Relaxed surfaces of Pd4SnAl3 (P21)

Miller indices refer to the conventional cell with roughly a = 9.9 Å, b = 5.0 Å, c = 4.9 Å, beta = 89.0°. A slab's termination, or an adsorbate's site, needn't be the most stable one. Unless it was free, the lattice is the bulk crystal's, which may come from another functional.

A (100) slab (6 Al, 8 Pd and 2 Sn atoms), relaxed in r2SCAN:
16
Lattice="4.9572 0 0 0 4.9807 0 0 0 22.6617" pbc="T T F"
Sn 1.871 0.721 7.052
Pd 4.365 1.733 7.438
Pd 1.92 3.209 8.236
Al 4.415 4.151 8.182
Pd 2.92 0.704 9.721
Al 0.449 1.704 9.718
Al 2.92 3.24 10.555
Pd 0.456 4.24 10.606
Al 1.936 0.75 12.107
Pd 4.4 1.75 12.055
Pd 1.936 3.195 12.941
Al 4.407 4.194 12.943
Pd 2.936 0.718 14.426
Al 0.441 1.66 14.48
Pd 0.491 4.223 15.224
Sn 2.985 3.211 15.609

A (100) slab with C added as an adsorbate (12 Al, 1 C, 16 Pd and 4 Sn atoms), relaxed in r2SCAN with the first 16 atoms held:
33
Lattice="4.9572 4.9807 0 -4.9572 4.9807 0 0 0 22.6617" pbc="T T F"
Sn -3.086 5.701 5.802
Sn 1.871 5.701 5.802
Pd -0.592 1.733 6.188
Pd -0.592 6.714 6.188
Al -0.542 4.151 6.932
Al -0.542 9.132 6.932
Pd -3.037 3.209 6.986
Pd 1.92 3.209 6.986
Al 0.449 1.704 8.468
Pd -2.038 5.685 8.471
Pd 2.92 5.685 8.471
Al 0.449 6.685 8.468
Al -2.038 3.24 9.305
Al 2.92 3.24 9.305
Pd 0.456 4.24 9.356
Pd 0.456 9.221 9.356
Pd -0.571 1.739 10.801
Al 1.936 5.713 10.849
Pd -0.556 6.714 10.792
Al -3.023 5.742 10.864
Pd -3.041 3.177 11.664
Pd 1.951 3.226 11.738
Al -0.6 4.209 11.673
Al -0.555 9.144 11.715
Al 0.281 1.594 13.207
Pd 2.91 5.679 13.199
Pd -2.001 5.752 13.214
Al 0.412 6.684 13.263
C 1.826 2.526 13.887
Pd 0.483 4.257 13.92
Pd 0.499 9.159 13.986
Sn -1.998 3.224 14.345
Sn 3.14 3.662 15.106

A (100) slab with C added as an adsorbate (12 Al, 1 C, 16 Pd and 4 Sn atoms), relaxed in r2SCAN with the first 16 atoms held:
33
Lattice="4.9572 4.9807 0 -4.9572 4.9807 0 0 0 22.6617" pbc="T T F"
Sn -3.086 5.701 5.802
Sn 1.871 5.701 5.802
Pd -0.592 1.733 6.188
Pd -0.592 6.714 6.188
Al -0.542 4.151 6.932
Al -0.542 9.132 6.932
Pd -3.037 3.209 6.986
Pd 1.92 3.209 6.986
Al 0.449 1.704 8.468
Pd -2.038 5.685 8.471
Pd 2.92 5.685 8.471
Al 0.449 6.685 8.468
Al -2.038 3.24 9.305
Al 2.92 3.24 9.305
Pd 0.456 4.24 9.356
Pd 0.456 9.221 9.356
Pd -0.556 1.758 10.805
Al 1.963 5.727 10.845
Pd -0.534 6.711 10.787
Al -3.03 5.762 10.858
Pd -3.016 3.238 11.68
Pd 1.937 3.211 11.741
Al -0.566 4.212 11.689
Al -0.596 9.153 11.681
Pd 2.95 5.749 13.178
Pd -2.024 5.827 13.193
Al 0.584 6.612 13.177
Al 0.405 1.732 13.274
Pd 0.388 9.27 13.932
Pd 0.392 4.217 13.996
C -0.943 7.423 14.038
Sn -2.062 3.289 14.354
Sn 2.755 3.801 15.086

A (100) slab (12 Al, 16 Pd and 4 Sn atoms), relaxed in r2SCAN with the first 16 atoms held:
32
Lattice="4.9572 4.9807 0 -4.9572 4.9807 0 0 0 22.6617" pbc="T T F"
Sn -3.086 5.701 5.802
Sn 1.871 5.701 5.802
Pd -0.592 1.733 6.188
Pd -0.592 6.714 6.188
Al -0.542 4.151 6.932
Al -0.542 9.132 6.932
Pd -3.037 3.209 6.986
Pd 1.92 3.209 6.986
Al 0.449 1.704 8.468
Pd -2.038 5.685 8.471
Pd 2.92 5.685 8.471
Al 0.449 6.685 8.468
Al -2.038 3.24 9.305
Al 2.92 3.24 9.305
Pd 0.456 4.24 9.356
Pd 0.456 9.221 9.356
Pd -0.558 1.745 10.805
Pd -0.557 6.725 10.804
Al -3.019 5.725 10.857
Al 1.939 5.724 10.857
Pd -3.019 3.185 11.692
Pd 1.939 3.186 11.692
Al -0.547 4.185 11.692
Al -0.547 9.165 11.692
Al 0.445 1.652 13.226
Pd -2.016 5.686 13.172
Pd 2.942 5.685 13.173
Al 0.445 6.633 13.226
Pd 0.498 4.214 13.972
Pd 0.498 9.192 13.973
Sn -1.964 3.192 14.366
Sn 2.991 3.189 14.364

A (100) slab with CH3 added as an adsorbate (12 Al, 1 C, 3 H, 16 Pd and 4 Sn atoms), relaxed in r2SCAN with the first 16 atoms held:
36
Lattice="4.9572 4.9807 0 -4.9572 4.9807 0 0 0 22.6617" pbc="T T F"
Sn -3.086 5.701 5.802
Sn 1.871 5.701 5.802
Pd -0.592 1.733 6.188
Pd -0.592 6.714 6.188
Al -0.542 4.151 6.932
Al -0.542 9.132 6.932
Pd -3.037 3.209 6.986
Pd 1.92 3.209 6.986
Al 0.449 1.704 8.468
Pd -2.038 5.685 8.471
Pd 2.92 5.685 8.471
Al 0.449 6.685 8.468
Al -2.038 3.24 9.305
Al 2.92 3.24 9.305
Pd 0.456 4.24 9.356
Pd 0.456 9.221 9.356
Pd -0.555 1.75 10.803
Pd -0.566 6.73 10.804
Al -3.025 5.727 10.869
Al 1.936 5.741 10.853
Pd -3.014 3.195 11.713
Pd 1.932 3.188 11.682
Al -0.557 4.202 11.682
Al -0.572 9.186 11.674
Pd -2.03 5.696 13.191
Pd 2.907 5.718 13.18
Al 0.421 6.659 13.224
Al 0.38 1.712 13.252
Pd 0.459 9.231 13.927
Pd 0.467 4.248 13.956
Sn 2.954 3.22 14.332
Sn -1.974 3.22 14.459
C -2.453 3.074 16.593
H 1.77 7.266 16.74
H -2.841 4.026 16.947
H -1.529 2.83 17.116

A (100) slab with CH3 added as an adsorbate (12 Al, 1 C, 3 H, 16 Pd and 4 Sn atoms), relaxed in r2SCAN with the first 16 atoms held:
36
Lattice="4.9572 4.9807 0 -4.9572 4.9807 0 0 0 22.6617" pbc="T T F"
Sn -3.086 5.701 5.802
Sn 1.871 5.701 5.802
Pd -0.592 1.733 6.188
Pd -0.592 6.714 6.188
Al -0.542 4.151 6.932
Al -0.542 9.132 6.932
Pd -3.037 3.209 6.986
Pd 1.92 3.209 6.986
Al 0.449 1.704 8.468
Pd -2.038 5.685 8.471
Pd 2.92 5.685 8.471
Al 0.449 6.685 8.468
Al -2.038 3.24 9.305
Al 2.92 3.24 9.305
Pd 0.456 4.24 9.356
Pd 0.456 9.221 9.356
Pd -0.567 1.75 10.814
Pd -0.552 6.73 10.786
Al -3.026 5.725 10.856
Al 1.947 5.735 10.851
Pd -3.043 3.219 11.725
Pd 1.944 3.173 11.687
Al -0.536 4.19 11.683
Al -0.527 9.165 11.727
Pd -1.972 5.709 13.146
Al 0.442 1.651 13.238
Pd 2.921 5.68 13.163
Al 0.447 6.677 13.226
Pd 0.5 4.235 13.962
Pd 0.577 9.253 14.117
Sn -1.939 3.191 14.337
Sn 2.987 3.195 14.359
C -4.506 5.037 16.114
H -0.501 0.559 16.257
H -3.682 5.722 16.301
H 0.526 9.153 16.772
